Relaxed crystal structures

V2SbP (Cmcm), relaxed in r2SCAN:
{"group": "Cmcm", "cell": {"a": 3.794, "b": 6.104, "c": 11.811}, "sites": [["V", "8f", 0, 0.3382, 0.0972], ["Sb", "4c", 0, 0.6875, 0.25], ["P", "4a", 0, 0, 0]]}

LiV3S4 (P-3m1), relaxed in r2SCAN:
{"group": "P-3m1", "cell": {"a": 3.48, "c": 12.013}, "sites": [["Li", "1a", 0, 0, 0], ["V", "2c", 0, 0, 0.2512], ["V", "1b", 0, 0, 0.5], ["S", "2d", "1/3", "2/3", 0.1374], ["S", "2d", "1/3", "2/3", 0.6213]]}

TiV2P2S (P63/mmc), relaxed in r2SCAN:
{"group": "P6_3/mmc", "cell": {"a": 3.493, "c": 17.621}, "sites": [["Ti", "2a", 0, 0, 0], ["V", "4e", 0, 0, 0.1665], ["P", "4f", "1/3", "2/3", 0.0843], ["S", "2d", "1/3", "2/3", 0.75]]}

V4SnTe (I4mm), relaxed in r2SCAN:
{"group": "I4mm", "cell": {"a": 4.144, "c": 12.78}, "sites": [["V", "4b", 0, 0.5, 0], ["V", "2a", 0, 0, 0.3744], ["V", "2a", 0, 0, 0.6283], ["Sn", "2a", 0, 0, 0.1503], ["Te", "2a", 0, 0, 0.8529]]}

V2Bi (I4/mmm), relaxed in r2SCAN:
{"group": "I4/mmm", "cell": {"a": 4.225, "c": 13.143}, "sites": [["V", "4c", 0, 0.5, 0], ["V", "4e", 0, 0, 0.379], ["Bi", "4e", 0, 0, 0.1524]]}
